Relaxed point defects in Ba2InTaO6 (Fm-3m)

Each is one defect in a periodic cell, named by the atoms that it adds and removes. Nearby atoms may have rearranged, and its site needn't be the most stable one. Unless it was free, the lattice is the bulk crystal's, which may come from another functional.

In in place of one O atom (Ba12In7O35Ta6, charge +1), loosely relaxed in r2SCAN:
60
Lattice="8.3048 4.1524 -4.1524 4.1524 -8.3048 -4.1524 -4.1524 -4.1524 -8.3048" pbc="T T T"
Ba 6.228 -6.195 -14.472
O 6.381 -8.389 -12.641
In 4.176 -8.345 -12.488
O 8.34 -6.351 -12.526
O 1.968 -8.298 -12.37
O 4.215 -6.177 -12.436
Ta 4.227 -4.175 -12.434
O 4.373 -2.218 -12.408
O 6.223 -4.213 -12.334
O -0.156 -8.174 -10.487
Ba 2.105 -6.219 -10.452
Ba 2.075 -10.325 -10.376
O 4.327 -8.354 -10.382
Ba 6.256 -6.286 -10.413
O 4.148 -4.17 -10.437
Ba 2.227 -2.089 -10.416
O -0.023 -4.201 -10.259
O 4.561 -0.186 -10.251
O 8.451 -4.206 -10.241
Ba 6.306 -2.416 -10.028
O 2.118 -8.339 -8.799
Ta 4.077 -8.292 -8.414
O 4.107 -6.316 -8.411
O -0.161 -2.224 -8.351
In 0.052 -8.296 -8.314
O 0.262 -6.141 -8.283
O 6.336 -4.314 -8.303
Ta 0.177 -4.162 -8.32
In 4.195 -4.195 -8.274
O 8.309 -2.205 -8.283
Ta 4.219 -0.038 -8.324
O 8.355 -6.183 -8.237
Ta 8.32 -4.214 -8.246
O 2.081 -4.03 -8.248
O 4.244 -2.035 -8.206
O 6.199 -0.028 -8.096
In -2.476 -4.688 -7.96
O 10.229 -4.201 -7.96
O 3.422 -8.219 -6.604
Ba 6.239 -6.18 -6.278
Ba 1.966 -6.02 -6.262
O 8.149 -4.169 -6.279
O 0.014 -4.106 -6.324
O 4.071 0.04 -6.307
Ba 6.261 -2.053 -6.167
Ba 2.118 -2.023 -6.233
Ba 6.203 1.966 -6.25
O 4.224 -4.194 -6.136
O 8.426 -0.032 -6.119
In 3.714 -7.955 -4.608
O 2.122 -3.977 -4.269
In -0.001 -4.147 -4.153
Ta 4.149 -4.077 -4.151
O 4.16 -2.086 -4.215
O 6.374 0.035 -4.175
O -0.041 -1.974 -4.147
In 4.146 0.017 -4.138
O 3.891 -5.971 -4.033
O 1.917 0.021 -3.98
Ba 2.065 -2.177 -2.265

In in place of one O atom (Ba12In7O35Ta6, charge +3), loosely relaxed in r2SCAN:
60
Lattice="8.3048 4.1524 -4.1524 4.1524 -8.3048 -4.1524 -4.1524 -4.1524 -8.3048" pbc="T T T"
Ba 6.195 -6.177 -14.488
O 2.014 -8.301 -12.46
In 4.17 -8.282 -12.451
O 6.311 -8.3 -12.455
O 8.301 -6.302 -12.462
O 4.158 -6.106 -12.453
O 6.147 -4.078 -12.484
In 8.279 -4.134 -12.452
Ta 4.183 -4.158 -12.446
O 4.309 -2.071 -12.437
O -0.028 -8.291 -10.503
O 4.184 -4.133 -10.451
Ba 2.105 -6.271 -10.418
Ba 6.246 -6.252 -10.375
Ba 2.166 -2.023 -10.415
Ba 2.063 -10.326 -10.318
O 4.141 -8.289 -10.299
O 8.241 -4.149 -10.26
O 4.144 0.018 -10.319
O -0.037 -4.154 -10.236
Ba 6.213 -2.275 -9.923
O 2.134 -8.252 -8.309
Ta 4.14 -8.29 -8.31
O 4.166 -6.323 -8.299
O 8.261 -6.162 -8.266
O -0.162 -6.088 -8.308
In -2.137 -5.154 -8.338
O 2.106 -4.193 -8.291
In 4.205 -4.185 -8.276
Ta 8.279 -4.202 -8.251
O 10.217 -4.2 -8.319
Ta 0.281 -4.033 -8.31
In 12.182 -3.985 -8.305
O -0.013 -2.164 -8.297
O 8.297 -2.181 -8.263
O 4.118 -1.995 -8.281
Ta 4.144 0.027 -8.299
O 6.127 -0.026 -8.316
In 8.265 -0.027 -8.347
O 6.304 -4.183 -8.206
O -0.081 -4.176 -6.391
O 4.149 -8.311 -6.3
Ba 6.23 -6.228 -6.268
O 8.326 -4.171 -6.281
O 4.158 0.02 -6.314
Ba 6.22 2.064 -6.262
Ba 2.029 -6.249 -6.225
O 4.178 -4.156 -6.153
Ba 2.152 -1.982 -6.22
Ba 6.242 -2.036 -6.177
O 8.298 0.032 -6.142
O 2.151 -4.18 -4.263
O 4.176 -6.119 -4.174
Ta 4.214 -4.159 -4.201
O 4.188 -2.15 -4.19
O -0.054 -2.002 -4.197
O 1.984 -0.046 -4.158
In 4.176 0.017 -4.138
O 6.349 0.111 -4.116
Ba 2.056 -2.315 -2.565

In in place of one O atom (Ba12In7O35Ta6, charge +5), loosely relaxed in r2SCAN:
60
Lattice="8.3048 4.1524 -4.1524 4.1524 -8.3048 -4.1524 -4.1524 -4.1524 -8.3048" pbc="T T T"
Ba 6.248 -6.176 -14.559
O 8.333 -6.293 -12.565
O 2.021 -8.269 -12.504
In 4.194 -8.299 -12.496
O 6.354 -8.291 -12.549
O 6.199 -4.103 -12.472
O 4.198 -2.084 -12.501
O 4.185 -6.12 -12.434
Ta 4.057 -4.236 -12.433
O -0.003 -8.236 -10.52
O 4.243 -4.063 -10.486
Ba 2.073 -10.317 -10.367
O 4.201 -8.303 -10.359
Ba 2.113 -6.328 -10.414
Ba 6.259 -6.169 -10.397
Ba 2.218 -1.961 -10.405
O 4.325 -0.038 -10.365
O 8.317 -4.141 -10.29
Ba 6.249 -2.134 -9.702
O -1.867 -4.196 -8.653
O -0.019 -6.093 -8.453
O 1.935 -4.182 -8.523
O -0.009 -2.206 -8.464
O 2.193 -8.28 -8.368
Ta 4.154 -8.242 -8.373
O 4.145 -6.287 -8.383
Ta 4.169 0.066 -8.363
In 0.092 -8.357 -8.322
In -2.08 -6.226 -8.318
In 4.146 -4.165 -8.317
Ta 8.38 -4.182 -8.262
O 10.336 -4.135 -8.324
O 8.363 -2.157 -8.263
O 4.143 -1.982 -8.257
O 6.184 0.025 -8.27
O 8.382 -6.171 -8.186
O 6.355 -4.183 -8.232
In 8.321 0.008 -8.233
Ta 0.099 -4.054 -8.11
O 4.175 -8.279 -6.384
O 4.166 0.103 -6.406
Ba 6.193 -6.144 -6.303
O 0.005 -4.132 -6.293
O 8.365 -4.116 -6.31
Ba 2.184 -1.965 -6.311
Ba 6.3 2.126 -6.29
Ba 2.109 -6.269 -6.19
O 4.135 -4.14 -6.181
Ba 6.238 -2.117 -6.198
O 8.314 0.045 -6.088
In 4.193 0.069 -4.372
O 0.011 -1.968 -4.252
In 4.129 -8.195 -4.216
O 4.214 -6.109 -4.179
O 2.179 -4.15 -4.25
Ta 4.207 -4.163 -4.2
O 4.203 -2.071 -4.207
O 2.058 0.064 -4.192
O 6.295 0.031 -4.039
Ba 2.07 -2.069 -2.776

In in place of one O atom (Ba12In7O35Ta6, charge -1), relaxed in r2SCAN:
60
Lattice="8.3048 4.1524 -4.1524 4.1524 -8.3048 -4.1524 -4.1524 -4.1524 -8.3048" pbc="T T T"
Ba 6.256 -6.203 -14.517
O 4.398 -6.186 -12.495
Ta 4.097 -4.235 -12.49
O 6.087 -3.911 -12.498
O 3.432 -2.421 -12.48
In 4.179 -8.306 -12.439
O 2.062 -8.091 -12.43
O 8.206 -6.274 -12.431
O 6.306 -8.388 -12.235
O 4.182 -4.194 -10.503
O 0.023 -8.294 -10.448
Ba 6.24 -6.269 -10.398
Ba 2.102 -6.238 -10.362
O 4.155 -8.282 -10.275
O 0.365 -4.143 -10.344
O 8.296 -4.126 -10.319
Ba 6.234 -2.136 -10.291
Ba 2.118 -10.172 -10.202
Ba 2.04 -2.115 -10.232
O 3.791 -0.01 -10.172
O 2.124 -8.253 -8.375
O 6.317 -4.243 -8.382
O 6.125 0.125 -8.424
Ta 4.181 -8.287 -8.281
In -0.043 -8.239 -8.306
O 4.186 -6.312 -8.269
O -0.021 -6.07 -8.301
O 8.468 -6.111 -8.342
In 4.224 -4.151 -8.322
Ta 0.203 -4.125 -8.271
O 2.183 -4.083 -8.302
Ta 8.28 -4.133 -8.333
In -2.291 -3.908 -8.263
O 10.174 -3.761 -8.325
O 8.077 -2.15 -8.297
O 0.096 -2.136 -8.277
O 4.275 -1.981 -8.278
Ta 4.124 -0.001 -8.304
O 3.853 -8.42 -6.409
Ba 6.318 -6.092 -6.387
Ba 6.147 2.004 -6.398
Ba 2.154 -6.208 -6.259
O 0.434 -4.171 -6.255
O 8.295 -4.174 -6.333
O 4.195 0.022 -6.272
Ba 2.14 -2.074 -6.185
Ba 6.223 -2.104 -6.25
O 8.32 -0.01 -6.194
O 4.242 -4.152 -6.139
In 0.038 -4.176 -4.196
Ta 4.232 -4.192 -4.154
O 0.088 -1.998 -4.197
O 6.323 -0.503 -4.232
In 7.854 3.773 -4.172
O 4.58 -6.111 -4.142
O 2.255 -4.387 -4.095
O 4.009 -2.197 -4.148
In 4.23 -0.03 -4.126
O 2.016 0.066 -4.049
Ba 2.111 -2.149 -2.199

In in place of one O atom (Ba12In7O35Ta6, charge -3), loosely relaxed in r2SCAN:
60
Lattice="8.3048 4.1524 -4.1524 4.1524 -8.3048 -4.1524 -4.1524 -4.1524 -8.3048" pbc="T T T"
Ba 6.199 -6.157 -14.515
O 2.001 -8.26 -12.453
O 4.299 -6.195 -12.511
Ta 4.094 -4.178 -12.499
O 6.106 -3.988 -12.54
O 3.577 -2.351 -12.492
In 4.177 -8.326 -12.445
O 8.207 -6.249 -12.42
O 6.31 -8.321 -12.186
O 0.006 -8.244 -10.459
O 4.211 -4.211 -10.508
Ba 2.069 -10.281 -10.377
Ba 2.13 -6.253 -10.396
Ba 6.214 -6.275 -10.392
O 0.368 -4.145 -10.358
O 4.123 -8.287 -10.305
O 8.211 -4.176 -10.292
Ba 2.063 -2.111 -10.27
Ba 6.186 -2.268 -10.218
O 3.725 0.057 -10.142
O 2.149 -8.464 -8.377
O 10.135 -3.88 -8.36
O 6.12 0.147 -8.436
Ta 4.13 -8.318 -8.306
In -0.004 -8.219 -8.308
O 4.111 -6.337 -8.32
O 0.572 -6.193 -8.292
O 8.44 -6.14 -8.303
O 6.287 -4.318 -8.266
Ta 0.203 -4.192 -8.301
In 4.217 -4.183 -8.294
Ta 8.243 -4.179 -8.289
In 12.085 -4.218 -8.278
O 2.233 -3.953 -8.323
O 8.074 -2.174 -8.271
O 0.195 -2.104 -8.317
O 4.294 -1.947 -8.252
Ta 4.121 0.039 -8.288
In -2.159 -4.415 -8.228
O 3.892 -8.348 -6.415
O 0.449 -4.16 -6.271
O 8.304 -4.17 -6.312
O 4.221 0.063 -6.264
Ba 6.171 2.057 -6.34
Ba 2.148 -6.183 -6.237
Ba 6.265 -6.241 -6.21
Ba 2.104 -2.08 -6.243
Ba 6.21 -2.102 -6.209
O 8.265 -0.028 -6.211
O 4.207 -4.168 -6.13
In -0.019 -4.179 -4.236
Ta 4.15 -4.164 -4.152
O 4.024 -2.165 -4.193
O 0.079 -2.013 -4.215
O 6.308 -0.403 -4.222
O 4.079 -6.066 -4.094
O 2.158 -4.241 -4.093
In 4.188 -0.022 -4.121
O 1.996 0.065 -4.092
Ba 2.026 -2.196 -2.28

In in place of one O atom (Ba12In7O35Ta6, charge +2, atomic moments summing to 0.8 μB), loosely relaxed in r2SCAN:
60
Lattice="8.3048 4.1524 -4.1524 4.1524 -8.3048 -4.1524 -4.1524 -4.1524 -8.3048" pbc="T T T"
Ba 6.211 -6.166 -14.518
In 4.161 -8.328 -12.459
O 2.008 -8.205 -12.476
O 8.162 -6.273 -12.456
O 4.336 -6.092 -12.467
O 6.163 -3.724 -12.46
O 6.297 -8.406 -12.432
Ta 4.155 -4.145 -12.446
O 4.02 -2.127 -12.441
O -0.052 -8.239 -10.517
Ba 2.062 -10.379 -10.355
Ba 2.116 -6.27 -10.437
Ba 6.234 -6.234 -10.361
O 4.207 -4.14 -10.447
Ba 2.151 -2.029 -10.379
O 4.14 -8.279 -10.345
O -0.1 -4.207 -10.26
O 8.276 -4.137 -10.241
O 4.117 -0.005 -10.245
Ba 6.223 -2.231 -9.799
O 2.145 -8.458 -8.371
Ta 4.105 -8.293 -8.353
In 0.003 -8.248 -8.307
O 4.029 -6.322 -8.337
O 0.481 -6.156 -8.325
O 8.42 -6.156 -8.251
In -2.231 -5.471 -8.301
Ta 0.221 -4.17 -8.316
In 4.176 -4.193 -8.274
O 10.248 -4.025 -8.269
O 2.074 -3.937 -8.313
O -0.211 -2.251 -8.297
In 8.274 -0.017 -8.34
Ta 4.122 0.052 -8.27
O 6.121 0.08 -8.274
O 6.319 -4.286 -8.219
Ta 8.313 -4.203 -8.238
O 8.232 -2.172 -8.19
O 4.207 -1.98 -8.189
O 4.062 -8.319 -6.384
O -0.119 -4.244 -6.375
O 8.317 -4.197 -6.267
Ba 2.112 -2.013 -6.261
O 4.138 0.076 -6.287
Ba 6.234 2.086 -6.258
Ba 6.228 -6.265 -6.246
Ba 2.069 -6.246 -6.209
O 4.178 -4.195 -6.164
Ba 6.238 -2.038 -6.163
O 8.328 0.038 -6.136
O 2.147 -4.205 -4.271
O 4.128 -2.128 -4.262
O 0.036 -2.012 -4.273
In 3.956 -8.121 -4.166
Ta 4.206 -4.143 -4.206
O 1.97 0.063 -4.178
O 4.203 -6.073 -4.133
O 6.347 -0.056 -4.11
In 4.167 0.025 -4.145
Ba 2.072 -2.223 -2.655

In in place of one O atom (Ba12In7O35Ta6, charge +4, atomic moments summing to 0.7 μB), loosely relaxed in r2SCAN:
60
Lattice="8.3048 4.1524 -4.1524 4.1524 -8.3048 -4.1524 -4.1524 -4.1524 -8.3048" pbc="T T T"
Ba 6.21 -6.182 -14.547
O 6.31 -8.365 -12.468
In 4.169 -8.281 -12.456
O 2.018 -8.209 -12.47
O 8.199 -6.288 -12.473
O 4.307 -6.074 -12.45
O 6.167 -3.764 -12.455
Ta 4.116 -4.176 -12.436
In 8.312 -4.174 -12.447
O 4.131 -2.053 -12.435
O -0.045 -8.287 -10.512
Ba 2.064 -6.283 -10.408
O 4.196 -4.12 -10.448
Ba 2.17 -1.983 -10.393
Ba 2.065 -10.335 -10.318
O 4.116 -8.247 -10.315
Ba 6.245 -6.221 -10.347
O 4.219 -0.006 -10.316
O -0.216 -4.209 -10.213
O 8.261 -4.145 -10.249
Ba 6.192 -2.202 -9.74
O 2.145 -8.323 -8.281
Ta 4.131 -8.271 -8.341
O 4.069 -6.312 -8.297
O 0.018 -6.125 -8.325
In -2.075 -5.808 -8.321
In 4.185 -4.189 -8.271
O 2.041 -4.056 -8.314
O 10.275 -4.062 -8.307
Ta 0.209 -4.037 -8.319
In 12.304 -4.033 -8.317
O -0.146 -2.18 -8.297
In 8.264 -0.017 -8.337
Ta 4.133 0.053 -8.278
O 6.123 0.053 -8.256
O 8.392 -6.154 -8.243
O 6.327 -4.24 -8.199
Ta 8.326 -4.193 -8.246
O 8.268 -2.161 -8.221
O 4.148 -1.986 -8.217
O -0.255 -4.238 -6.436
O 4.232 -8.339 -6.311
Ba 6.233 -6.218 -6.286
O 8.348 -4.161 -6.274
Ba 2.155 -1.982 -6.263
O 4.149 0.064 -6.311
Ba 6.241 2.088 -6.252
Ba 2.039 -6.263 -6.214
O 4.164 -4.183 -6.158
Ba 6.227 -2.051 -6.162
O 8.319 0.057 -6.11
O 2.152 -4.235 -4.288
O -0.01 -1.999 -4.27
O 4.316 -6.15 -4.174
Ta 4.222 -4.177 -4.206
O 4.162 -2.146 -4.236
O 1.979 0.039 -4.228
In 4.156 0.031 -4.153
O 6.337 0.018 -4.081
Ba 2.049 -2.217 -2.737

In in place of one O atom (Ba12In7O35Ta6, charge -2, atomic moments summing to 0.6 μB), loosely relaxed in r2SCAN:
60
Lattice="8.3048 4.1524 -4.1524 4.1524 -8.3048 -4.1524 -4.1524 -4.1524 -8.3048" pbc="T T T"
Ba 6.202 -6.167 -14.508
O 4.307 -6.191 -12.498
Ta 4.1 -4.173 -12.492
O 6.114 -3.971 -12.527
O 3.612 -2.329 -12.483
O 2.006 -8.251 -12.444
In 4.172 -8.331 -12.446
O 8.195 -6.266 -12.411
O 6.302 -8.38 -12.231
O 0.005 -8.263 -10.457
O 4.204 -4.203 -10.501
Ba 2.072 -10.291 -10.351
Ba 2.13 -6.266 -10.413
Ba 6.214 -6.284 -10.399
O 0.419 -4.147 -10.355
O 4.14 -8.303 -10.305
O 8.236 -4.158 -10.294
Ba 2.072 -2.088 -10.29
Ba 6.197 -2.259 -10.211
O 3.769 0.059 -10.156
O 2.134 -8.432 -8.405
O 6.122 0.14 -8.43
Ta 4.126 -8.315 -8.304
In -0.01 -8.242 -8.308
O 4.093 -6.332 -8.319
O 0.439 -6.153 -8.305
O 8.44 -6.141 -8.311
In -2.15 -4.388 -8.262
O 6.292 -4.324 -8.289
Ta 0.263 -4.174 -8.305
In 4.224 -4.179 -8.297
Ta 8.246 -4.18 -8.292
In 12.08 -4.218 -8.292
O 2.237 -3.932 -8.303
O 10.137 -3.878 -8.329
O 0.074 -2.15 -8.31
O 8.076 -2.176 -8.27
O 4.309 -1.958 -8.262
Ta 4.124 0.023 -8.29
O 3.858 -8.349 -6.417
O 8.285 -4.189 -6.31
O 0.449 -4.143 -6.269
O 4.198 0.046 -6.266
Ba 6.173 2.04 -6.334
Ba 2.132 -6.194 -6.227
Ba 6.248 -6.215 -6.241
Ba 2.118 -2.065 -6.211
Ba 6.215 -2.098 -6.206
O 8.283 -0.021 -6.203
O 4.21 -4.163 -6.131
In -0.013 -4.181 -4.226
Ta 4.159 -4.17 -4.151
O 4.028 -2.166 -4.178
O 0.069 -2.009 -4.201
O 6.317 -0.378 -4.234
O 4.114 -6.078 -4.12
O 2.166 -4.245 -4.089
In 4.192 -0.02 -4.116
O 1.989 0.067 -4.07
Ba 2.036 -2.209 -2.279

In in place of one Ba atom (Ba11In7O36Ta6, charge +1), loosely relaxed in r2SCAN:
60
Lattice="8.3048 4.1524 -4.1524 4.1524 -8.3048 -4.1524 -4.1524 -4.1524 -8.3048" pbc="T T T"
Ba 6.213 -6.205 -14.533
O 8.244 -6.321 -12.671
O 6.34 -8.377 -12.593
In 0.027 -12.434 -12.464
In 4.128 -8.319 -12.453
Ta 4.152 -4.159 -12.457
O 4.081 -2.159 -12.491
O 2.006 -8.085 -12.442
O 4.237 -6.14 -12.411
O 6.141 -4.092 -12.389
O 0.45 -10.292 -11.947
O -0.115 -8.068 -10.458
Ba 2.083 -6.233 -10.397
Ba 6.219 -6.197 -10.393
O 4.065 -4.112 -10.446
Ba 2.075 -2.089 -10.41
Ba 6.219 -2.105 -10.41
O 4.393 -8.33 -10.331
O 0.118 -4.242 -10.291
O 8.441 -4.231 -10.335
O 4.4 -0.043 -10.294
In 1.735 -10.728 -10.047
O 2.172 -8.845 -8.779
O -2.007 -4.258 -8.554
O -0.027 -2.132 -8.528
Ta 4.184 -8.373 -8.378
O 3.93 -6.387 -8.386
O 6.317 -4.239 -8.394
O 8.198 -2.132 -8.445
In 0.023 -8.307 -8.341
O 8.402 -6.125 -8.257
In 4.124 -4.201 -8.278
Ta -0.063 -4.088 -8.336
Ta 8.315 -4.139 -8.321
Ta 4.11 -0.047 -8.269
O 6.139 0.233 -8.262
O 10.323 -4.015 -8.226
O 4.246 -1.997 -8.227
O 0.089 -6.097 -8.119
O 1.933 -4.066 -8.096
O 3.95 -8.235 -6.37
O 8.249 -4.049 -6.353
O -0.515 -3.706 -6.326
O 4.073 0.086 -6.33
Ba 2.079 -6.226 -6.234
Ba 6.244 -6.218 -6.234
Ba 2.045 -2.106 -6.222
Ba 6.257 -2.078 -6.225
Ba 6.256 2.071 -6.223
O 4.239 -4.363 -6.095
O 8.35 -0.054 -6.145
O 4.041 -2.169 -4.28
O 2.202 -4.364 -4.249
In -0.005 -4.128 -4.178
O 6.308 -0.075 -4.218
Ta 4.211 -4.127 -4.097
O 0.257 -2.014 -4.058
In 4.153 0.003 -4.148
O 1.987 0.124 -4.062
Ba 2.066 -2.08 -2.067

In in place of one Ba atom (Ba11In7O36Ta6, charge -2, atomic moments summing to 0.7 μB), relaxed in r2SCAN:
60
Lattice="8.3048 4.1524 -4.1524 4.1524 -8.3048 -4.1524 -4.1524 -4.1524 -8.3048" pbc="T T T"
In 8.313 -8.276 -16.57
Ba 6.196 -6.24 -14.521
O 1.854 -8.118 -12.659
O 6.275 -8.283 -12.467
O 4.126 -6.135 -12.473
Ta 4.137 -4.165 -12.467
O 6.126 -4.182 -12.469
In 8.313 -4.192 -12.486
In 4.047 -8.39 -12.373
O 8.238 -6.328 -12.383
O 4.157 -2.161 -12.448
In 2.168 -10.285 -10.482
O -0.04 -8.256 -10.486
O 4.149 -4.161 -10.47
Ba 2.049 -6.269 -10.39
Ba 6.221 -6.22 -10.369
Ba 2.07 -2.088 -10.39
Ba 6.214 -2.057 -10.399
O 0.019 -4.275 -10.323
O 8.298 -4.161 -10.295
O 4.075 -0.072 -10.281
O 4.342 -8.115 -10.186
O 0.202 -2.272 -8.489
O 1.991 -4.331 -8.357
O -1.988 -4.152 -8.363
Ta 4.151 -8.28 -8.259
O 2.164 -8.235 -8.293
O -0.067 -6.205 -8.29
O 8.289 -6.139 -8.295
Ta 0 -4.197 -8.328
In 4.122 -4.156 -8.301
O 10.278 -4.152 -8.286
O 6.292 -4.124 -8.3
Ta 8.289 -4.142 -8.291
O 8.282 -2.155 -8.318
O 4.056 -2.006 -8.288
Ta 4.11 0.006 -8.31
In 8.235 0.033 -8.337
O 4.182 -6.286 -8.178
O 6.091 -0.095 -8.222
O 4.097 -8.319 -6.252
O 0.034 -4.177 -6.342
O 8.29 -4.137 -6.321
O 4.068 -0.016 -6.298
Ba 2.058 -6.226 -6.229
Ba 6.202 -6.221 -6.188
O 3.99 -4.123 -6.166
Ba 2.026 -2.067 -6.232
Ba 6.184 -2.072 -6.23
Ba 6.213 2.096 -6.247
O 8.271 0.015 -6.149
O 4.102 -6.123 -4.2
Ta 4.081 -4.14 -4.165
O 4.006 -2.138 -4.181
O 6.292 0.008 -4.169
O 2.076 -4.163 -4.129
O 0.024 -1.962 -4.127
In 4.123 -0.003 -4.148
O 1.991 0.041 -3.987
Ba 2.059 -2.075 -2.079

In in place of one Ta atom (Ba12In7O36Ta5, charge -2), relaxed in r2SCAN:
60
Lattice="8.3048 4.1524 -4.1524 4.1524 -8.3048 -4.1524 -4.1524 -4.1524 -8.3048" pbc="T T T"
Ba 6.232 -6.22 -14.539
O 1.983 -8.308 -12.467
In 4.145 -8.315 -12.485
O 6.321 -8.331 -12.503
O 8.268 -6.332 -12.464
O 4.152 -6.138 -12.478
Ta 4.152 -4.154 -12.456
In 8.266 -4.154 -12.455
O 6.138 -4.157 -12.445
O 4.154 -2.169 -12.436
In 4.16 0.007 -12.426
O -0.044 -8.295 -10.468
O 4.146 -4.133 -10.471
O 4.165 -8.302 -10.42
Ba 2.073 -2.088 -10.372
Ba 6.232 -2.071 -10.389
Ba 2.134 -10.328 -10.338
Ba 2.116 -6.286 -10.323
Ba 6.17 -6.29 -10.32
O 0.041 -4.16 -10.291
O 8.282 -4.143 -10.277
O 4.171 -0.011 -10.299
O 2.03 -8.322 -8.312
In 4.153 -8.306 -8.303
O 4.15 -6.189 -8.302
O -0.028 -6.141 -8.307
O 8.337 -6.128 -8.296
O -1.983 -4.156 -8.294
Ta 0 -4.156 -8.307
Ta 8.305 -4.155 -8.304
O 1.982 -4.129 -8.293
In 4.145 -4.124 -8.295
O 6.321 -4.116 -8.288
O 10.288 -4.132 -8.254
O -0.017 -2.174 -8.334
O 8.313 -2.158 -8.292
O 4.145 -1.997 -8.313
Ta 4.152 0 -8.302
O 6.136 -0.038 -8.318
In 8.312 -0.031 -8.312
Ba 2.135 -6.272 -6.28
Ba 6.171 -6.285 -6.268
O 0.004 -4.183 -6.324
O 8.286 -4.146 -6.307
O 4.177 -0.011 -6.329
Ba 6.287 2.137 -6.29
O 4.134 -8.302 -6.186
Ba 6.226 -2.085 -6.217
Ba 2.019 -2.037 -6.172
O 4.147 -4.123 -6.13
O 8.312 -0.021 -6.135
O 2.17 -4.178 -4.163
In 4.19 0 -4.152
O 6.319 0.005 -4.162
O 4.169 -6.133 -4.115
Ta 4.153 -4.15 -4.147
O 4.185 -2.166 -4.146
O 0.003 -2.118 -4.148
O 2.122 0.008 -4.148
Ba 2.037 -2.019 -2.134

In in place of one Ta atom (Ba12In7O36Ta5, charge -1, atomic moments summing to 0.9 μB), loosely relaxed in r2SCAN:
60
Lattice="8.3048 4.1524 -4.1524 4.1524 -8.3048 -4.1524 -4.1524 -4.1524 -8.3048" pbc="T T T"
Ba 6.228 -6.224 -14.54
O 1.984 -8.305 -12.464
In 4.148 -8.313 -12.486
O 6.32 -8.324 -12.496
O 8.277 -6.328 -12.459
O 4.152 -6.14 -12.474
Ta 4.152 -4.153 -12.456
In 8.261 -4.157 -12.452
O 6.138 -4.157 -12.441
O 4.152 -2.167 -12.438
In 4.157 0.005 -12.426
O -0.033 -8.299 -10.461
O 4.143 -4.136 -10.47
O 4.168 -8.302 -10.411
Ba 2.076 -2.083 -10.371
Ba 6.229 -2.07 -10.384
Ba 2.126 -10.344 -10.346
Ba 2.108 -6.271 -10.335
Ba 6.175 -6.275 -10.332
O 0.032 -4.158 -10.298
O 8.293 -4.149 -10.281
O 4.171 -0.006 -10.3
O 2.045 -8.316 -8.315
In 4.153 -8.306 -8.303
O 4.152 -6.199 -8.306
O -0.018 -6.148 -8.307
O 8.33 -6.132 -8.301
O -1.984 -4.157 -8.295
Ta 0 -4.16 -8.31
Ta 8.305 -4.153 -8.303
O 1.983 -4.128 -8.292
In 4.147 -4.124 -8.297
O 6.319 -4.124 -8.298
O 10.29 -4.137 -8.261
O -0.022 -2.174 -8.33
O 8.311 -2.157 -8.297
O 4.147 -1.997 -8.309
Ta 4.152 -0.001 -8.303
O 6.138 -0.029 -8.309
In 8.31 -0.03 -8.31
Ba 2.125 -6.261 -6.27
Ba 6.179 -6.268 -6.261
O 0.006 -4.179 -6.325
O 8.285 -4.15 -6.307
O 4.166 -0.006 -6.325
Ba 6.283 2.119 -6.274
O 4.134 -8.305 -6.196
Ba 6.228 -2.086 -6.223
Ba 2.027 -2.047 -6.185
O 4.145 -4.128 -6.129
O 8.315 -0.02 -6.137
O 2.17 -4.179 -4.163
In 4.196 0.003 -4.155
O 6.319 0.003 -4.164
O 4.174 -6.133 -4.122
Ta 4.153 -4.147 -4.144
O 4.172 -2.159 -4.147
O 0.001 -2.108 -4.146
O 2.108 0.004 -4.141
Ba 2.044 -2.036 -2.118
